Relaxed structures: NaSnH

In NaSnH, every Sn atom was replaced by Si, Ge or Pb. Each began in the structure of NaSnH, and the atoms and the lattice relaxed within its symmetry.

NaSnH (P21/m), relaxed in r2SCAN (our DFT code):
{"group": "P2_1/m", "cell": {"a": 5.017, "b": 4.506, "c": 6.18, "beta": 111.62}, "sites": [["H", "2e", 0.1881, 0.25, 0.1465], ["Na", "2e", 0.0986, 0.75, 0.2751], ["Sn", "2e", 0.4407, 0.75, 0.8332]]}

NaSnH (P21/m), relaxed in AM05 (VASP):
{"group": "P2_1/m", "cell": {"a": 4.948, "b": 4.549, "c": 6.149, "beta": 110.77}, "sites": [["H", "2e", 0.1795, 0.25, 0.1458], ["Na", "2e", 0.1021, 0.75, 0.2775], ["Sn", "2e", 0.439, 0.75, 0.8348]]}

NaSnH (P21/m), relaxed in OFR2 (VASP):
{"group": "P2_1/m", "cell": {"a": 4.905, "b": 4.48, "c": 6.063, "beta": 110.98}, "sites": [["H", "2e", 0.1773, 0.25, 0.1455], ["Na", "2e", 0.1018, 0.75, 0.2778], ["Sn", "2e", 0.4417, 0.75, 0.8329]]}

NaSiH (P21/m), relaxed in r2SCAN (our DFT code):
{"group": "P2_1/m", "cell": {"a": 4.686, "b": 3.856, "c": 6.038, "beta": 112.39}, "sites": [["H", "2e", 0.0832, 0.75, 0.8728], ["Na", "2e", 0.195, 0.75, 0.3096], ["Si", "2e", 0.4107, 0.75, 0.8676]]}

NaSiH (P21/m), relaxed in PBEsol (GPAW):
{"group": "P2_1/m", "cell": {"a": 4.576, "b": 3.851, "c": 6.026, "beta": 111.73}, "sites": [["H", "2e", 0.0739, 0.75, 0.8782], ["Na", "2e", 0.1929, 0.75, 0.315], ["Si", "2e", 0.4114, 0.75, 0.8683]]}

NaSiH (P21/m), relaxed in AM05 (VASP):
{"group": "P2_1/m", "cell": {"a": 4.649, "b": 3.853, "c": 6.057, "beta": 111.78}, "sites": [["H", "2e", 0.0803, 0.75, 0.8769], ["Na", "2e", 0.1956, 0.75, 0.315], ["Si", "2e", 0.4129, 0.75, 0.8692]]}

NaSiH (P21/m), relaxed in OFR2 (VASP):
{"group": "P2_1/m", "cell": {"a": 4.603, "b": 3.836, "c": 5.969, "beta": 112.33}, "sites": [["H", "2e", 0.0763, 0.75, 0.8743], ["Na", "2e", 0.1929, 0.75, 0.3089], ["Si", "2e", 0.4092, 0.75, 0.8657]]}

NaSiH (P21/m), relaxed in HSE06 (VASP):
{"group": "P2_1/m", "cell": {"a": 4.718, "b": 3.833, "c": 6.054, "beta": 112.3}, "sites": [["H", "2e", 0.0854, 0.75, 0.8715], ["Na", "2e", 0.2008, 0.75, 0.3136], ["Si", "2e", 0.4116, 0.75, 0.8685]]}

NaGeH (P21/m), relaxed in r2SCAN (our DFT code):
{"group": "P2_1/m", "cell": {"a": 4.728, "b": 4.012, "c": 6.03, "beta": 113.03}, "sites": [["Ge", "2e", 0.4448, 0.75, 0.8547], ["H", "2e", 0.2104, 0.25, 0.1372], ["Na", "2e", 0.1105, 0.75, 0.2975]]}

NaGeH (P21/m), relaxed in PBEsol (GPAW):
{"group": "P2_1/m", "cell": {"a": 4.618, "b": 4.045, "c": 5.997, "beta": 112.28}, "sites": [["Ge", "2e", 0.4435, 0.75, 0.8558], ["H", "2e", 0.1948, 0.25, 0.1338], ["Na", "2e", 0.1181, 0.75, 0.3014]]}

NaGeH (P21/m), relaxed in AM05 (VASP):
{"group": "P2_1/m", "cell": {"a": 4.703, "b": 4.047, "c": 6.069, "beta": 112.81}, "sites": [["Ge", "2e", 0.4132, 0.75, 0.856], ["H", "2e", 0.0683, 0.75, 0.8655], ["Na", "2e", 0.186, 0.75, 0.3014]]}

NaGeH (P21/m), relaxed in OFR2 (VASP):
{"group": "P2_1/m", "cell": {"a": 4.639, "b": 3.99, "c": 5.943, "beta": 112.63}, "sites": [["Ge", "2e", 0.445, 0.75, 0.8537], ["H", "2e", 0.2009, 0.25, 0.1362], ["Na", "2e", 0.1124, 0.75, 0.2999]]}

NaGeH (P21/m), relaxed in HSE06 (VASP):
{"group": "P2_1/m", "cell": {"a": 4.783, "b": 3.999, "c": 6.084, "beta": 113.02}, "sites": [["Ge", "2e", 0.4106, 0.75, 0.8562], ["H", "2e", 0.0757, 0.75, 0.8628], ["Na", "2e", 0.1925, 0.75, 0.302]]}

NaPbH (P21/m), relaxed in PBEsol (GPAW):
{"group": "P2_1/m", "cell": {"a": 4.895, "b": 4.739, "c": 6.0, "beta": 108.97}, "sites": [["H", "2e", 0.1613, 0.25, 0.1546], ["Na", "2e", 0.0979, 0.75, 0.2576], ["Pb", "2e", 0.4347, 0.75, 0.8218]]}

NaPbH (P21/m), relaxed in AM05 (VASP):
{"group": "P2_1/m", "cell": {"a": 4.986, "b": 4.762, "c": 6.171, "beta": 110.58}, "sites": [["H", "2e", 0.1667, 0.25, 0.1519], ["Na", "2e", 0.1071, 0.75, 0.2551], ["Pb", "2e", 0.4271, 0.75, 0.8235]]}

NaPbH (P21/m), relaxed in HSE06 (VASP):
{"group": "P2_1/m", "cell": {"a": 5.079, "b": 4.698, "c": 6.235, "beta": 111.79}, "sites": [["H", "2e", 0.1801, 0.25, 0.1502], ["Na", "2e", 0.1076, 0.75, 0.2549], ["Pb", "2e", 0.4289, 0.75, 0.8228]]}

NaGeH (P21/m), held on the lattice of NaSnH, relaxed in r2SCAN (our DFT code):
{"group": "P2_1/m", "cell": {"a": 5.017, "b": 4.506, "c": 6.181, "beta": 111.63}, "sites": [["Ge", "2e", 0.4477, 0.75, 0.8638], ["H", "2e", 0.2294, 0.25, 0.1381], ["Na", "2e", 0.1045, 0.75, 0.285]]}

NaGeH (P21/m), held on the lattice of NaSnH, relaxed in PBEsol (GPAW):
{"group": "P2_1/m", "cell": {"a": 4.858, "b": 4.522, "c": 6.047, "beta": 110.12}, "sites": [["Ge", "2e", 0.4516, 0.75, 0.8649], ["H", "2e", 0.2061, 0.25, 0.1314], ["Na", "2e", 0.1197, 0.75, 0.2899]]}

NaGeH (P21/m), held on the lattice of NaSnH, relaxed in AM05 (VASP):
{"group": "P2_1/m", "cell": {"a": 4.948, "b": 4.549, "c": 6.149, "beta": 110.78}, "sites": [["Ge", "2e", 0.4489, 0.75, 0.8657], ["H", "2e", 0.2167, 0.25, 0.1341], ["Na", "2e", 0.1146, 0.75, 0.2891]]}

NaGeH (P21/m), held on the lattice of NaSnH, relaxed in OFR2 (VASP):
{"group": "P2_1/m", "cell": {"a": 4.909, "b": 4.483, "c": 6.033, "beta": 110.68}, "sites": [["Ge", "2e", 0.4507, 0.75, 0.8638], ["H", "2e", 0.2164, 0.25, 0.1353], ["Na", "2e", 0.111, 0.75, 0.2897]]}

NaGeH (P21/m), held on the lattice of NaSnH, relaxed in HSE06 (VASP):
{"group": "P2_1/m", "cell": {"a": 5.046, "b": 4.484, "c": 6.214, "beta": 111.74}, "sites": [["Ge", "2e", 0.4465, 0.75, 0.863], ["H", "2e", 0.2343, 0.25, 0.1438], ["Na", "2e", 0.0972, 0.75, 0.2912]]}
